Relaxed crystal structures

TlAlSiO4 (R3c), relaxed in r2SCAN:
{"group": "R3c", "cell": {"a": 12.783, "c": 15.452}, "sites": [["Tl", "18b", 0.9022, 0.7994, 0.95], ["Al", "18b", 0.0016, 0.7551, 0.2491], ["Si", "18b", 0.7508, 0.7494, 0.2499], ["O", "18b", 0.8933, 0.7979, 0.2491], ["O", "18b", 0.8121, 0.61, 0.0511], ["O", "18b", 0.0063, 0.2987, 0.8549], ["O", "18b", 0.2942, 0.2968, 0.8487]]}

TlAlSi2O6 (I41/a), relaxed in r2SCAN:
{"group": "I4_1/a", "origin": 2, "cell": {"a": 13.183, "c": 13.85}, "sites": [["Tl", "16f", 0.3751, 0.3618, 0.1173], ["Si", "16f", 0.0574, 0.3942, 0.1674], ["Al", "16f", 0.1688, 0.61, 0.1283], ["Si", "16f", 0.3959, 0.6413, 0.086], ["O", "16f", 0.1279, 0.311, 0.1123], ["O", "16f", 0.0922, 0.5039, 0.132], ["O", "16f", 0.1416, 0.6841, 0.2304], ["O", "16f", 0.1301, 0.6867, 0.0327], ["O", "16f", 0.2976, 0.5789, 0.121], ["O", "16f", 0.4863, 0.6214, 0.165]]}

Al2SnSi2O8 (C2/c), relaxed in r2SCAN:
{"group": "I2/c", "cell": {"a": 8.152, "b": 13.142, "c": 14.37, "beta": 110.45}, "sites": [["Sn", "8f", 0.2828, 0.9974, 0.0861], ["Si", "8f", 0.0205, 0.1731, 0.1133], ["Al", "8f", 0.0137, 0.1764, 0.6197], ["Al", "8f", 0.6997, 0.1173, 0.1871], ["Si", "8f", 0.6893, 0.1125, 0.6894], ["O", "8f", 0.0018, 0.1444, 0.0004], ["O", "8f", 0.5875, 0.9985, 0.1646], ["O", "8f", 0.8601, 0.1238, 0.1365], ["O", "8f", 0.8388, 0.1237, 0.6427], ["O", "8f", 0.0401, 0.2922, 0.1388], ["O", "8f", 0.0384, 0.3041, 0.6494], ["O", "8f", 0.206, 0.1138, 0.1803], ["O", "8f", 0.2153, 0.1113, 0.6877]]}

InAlSi2O6 (I41/a), relaxed in r2SCAN:
{"group": "I4_1/a", "origin": 2, "cell": {"a": 13.366, "c": 13.713}, "sites": [["In", "16f", 0.3997, 0.3688, 0.1234], ["Si", "16f", 0.0612, 0.3927, 0.1652], ["Al", "16f", 0.1709, 0.6058, 0.1272], ["Si", "16f", 0.3957, 0.6436, 0.0859], ["O", "16f", 0.1285, 0.305, 0.1162], ["O", "16f", 0.1021, 0.4978, 0.1287], ["O", "16f", 0.1391, 0.6819, 0.228], ["O", "16f", 0.133, 0.6871, 0.0334], ["O", "16f", 0.299, 0.5825, 0.1209], ["O", "16f", 0.4858, 0.6227, 0.164]]}

Tl2AgAl3Si3O12 (Cc), relaxed in r2SCAN:
{"group": "Cc", "cell": {"a": 12.759, "b": 12.803, "c": 9.053, "beta": 90.56}, "sites": [["Tl", "4a", 0.85, 0.7509, 0.15], ["Tl", "4a", 0.0027, 0.6042, 0.8422], ["Ag", "4a", 0.0002, 0.9926, 0.7562], ["Al", "4a", 0.1283, 0.6252, 0.4936], ["Al", "4a", 0.3737, 0.6298, 0.0041], ["Al", "4a", 0.2529, -0.0029, 0.2499], ["Si", "4a", 0.129, 0.8726, 0.5001], ["Si", "4a", 0.2507, 0.5, 0.2486], ["Si", "4a", 0.3775, 0.8766, 0], ["O", "4a", 0.1522, 0.7544, 0.4522], ["O", "4a", 0.8579, 0.7423, 0.4424], ["O", "4a", 0.0072, 0.8906, 0.5488], ["O", "4a", 0.9993, 0.6046, 0.5499], ["O", "4a", 0.2999, 0.5934, 0.1537], ["O", "4a", 0.1535, 0.4607, 0.8485], ["O", "4a", 0.7084, 0.9034, 0.1471], ["O", "4a", 0.8449, 0.049, 0.852], ["O", "4a", 0.3071, 0.9007, 0.1419], ["O", "4a", 0.1517, 0.0485, 0.8625], ["O", "4a", 0.855, 0.4539, 0.8604], ["O", "4a", 0.7044, 0.5997, 0.141]]}

TlAgAl2Si2O8 (R3), relaxed in r2SCAN:
{"group": "R3", "cell": {"a": 12.887, "c": 15.669}, "sites": [["Tl", "9b", 0.8975, 0.7907, 0.95], ["Ag", "9b", 0.3197, 0.1591, 0.4214], ["Al", "9b", 0.0018, 0.7545, 0.2533], ["Al", "9b", 0.2444, 0.9994, 0.7533], ["Si", "9b", 0.7503, 0.7484, 0.253], ["Si", "9b", 0.2487, 0.2484, 0.7546], ["O", "9b", 0.8903, 0.7913, 0.2548], ["O", "9b", 0.8095, 0.6065, 0.0566], ["O", "9b", 0.0076, 0.3016, 0.8564], ["O", "9b", 0.295, 0.3003, 0.8506], ["O", "9b", 0.2037, 0.1078, 0.7569], ["O", "9b", 0.396, 0.1909, 0.5562], ["O", "9b", 0.6944, 0.9901, 0.356], ["O", "9b", 0.6965, 0.7029, 0.349]]}

Tl2AgAl3Si3O12 (P63), relaxed in r2SCAN:
{"group": "P6_3", "cell": {"a": 9.087, "c": 8.772}, "sites": [["Ag", "2a", 0, 0, 0.1304], ["Tl", "2b", "1/3", "2/3", 0.2538], ["Tl", "2b", "1/3", "2/3", 0.7543], ["Al", "6c", 0.3308, -0.0064, 0.0565], ["Si", "6c", 0.329, -0.005, 0.436], ["O", "6c", 0.5379, 0.062, 0.997], ["O", "6c", 0.2702, 0.1442, 1.014], ["O", "6c", 0.1927, 0.7963, -0.0244], ["O", "6c", 0.313, -0.0312, 0.2533]]}

Tl2AgAl3Si3O12 (P3), relaxed in r2SCAN:
{"group": "P3", "cell": {"a": 9.082, "c": 8.546}, "sites": [["Tl", "1a", 0, 0, 0], ["Tl", "1a", 0, 0, 0.4865], ["Tl", "1b", "1/3", "2/3", 0.015], ["Tl", "1b", "1/3", "2/3", 0.5045], ["Ag", "1c", "2/3", "1/3", 0.4788], ["Ag", "1c", "2/3", "1/3", 0.8603], ["Al", "3d", 0.0143, 0.6808, 0.1968], ["Al", "3d", 0.3435, 0.013, 0.6943], ["Si", "3d", 0.0185, 0.6828, 0.816], ["Si", "3d", 0.3462, 0.0146, 0.3135], ["O", "3d", 0.0574, 0.533, 0.7692], ["O", "3d", 0.0668, 0.7303, 0.9988], ["O", "3d", 0.1318, 0.8516, 0.7113], ["O", "3d", 0.1856, 0.3855, 0.3045], ["O", "3d", 0.269, 0.1259, 0.2394], ["O", "3d", 0.3818, 0.1985, 0.7927], ["O", "3d", 0.394, 0.0707, 0.4975], ["O", "3d", 0.5191, 0.0499, 0.2292]]}

TlAlSiO4 (P63), relaxed in r2SCAN:
{"group": "P6_3", "cell": {"a": 5.251, "c": 8.829}, "sites": [["Tl", "2a", 0, 0, 0], ["Al", "2b", "1/3", "2/3", 0.1978], ["Si", "2b", "1/3", "2/3", 0.8167], ["O", "2b", "1/3", "2/3", 0.0005], ["O", "6c", 0.0138, 0.4099, 0.7591]]}
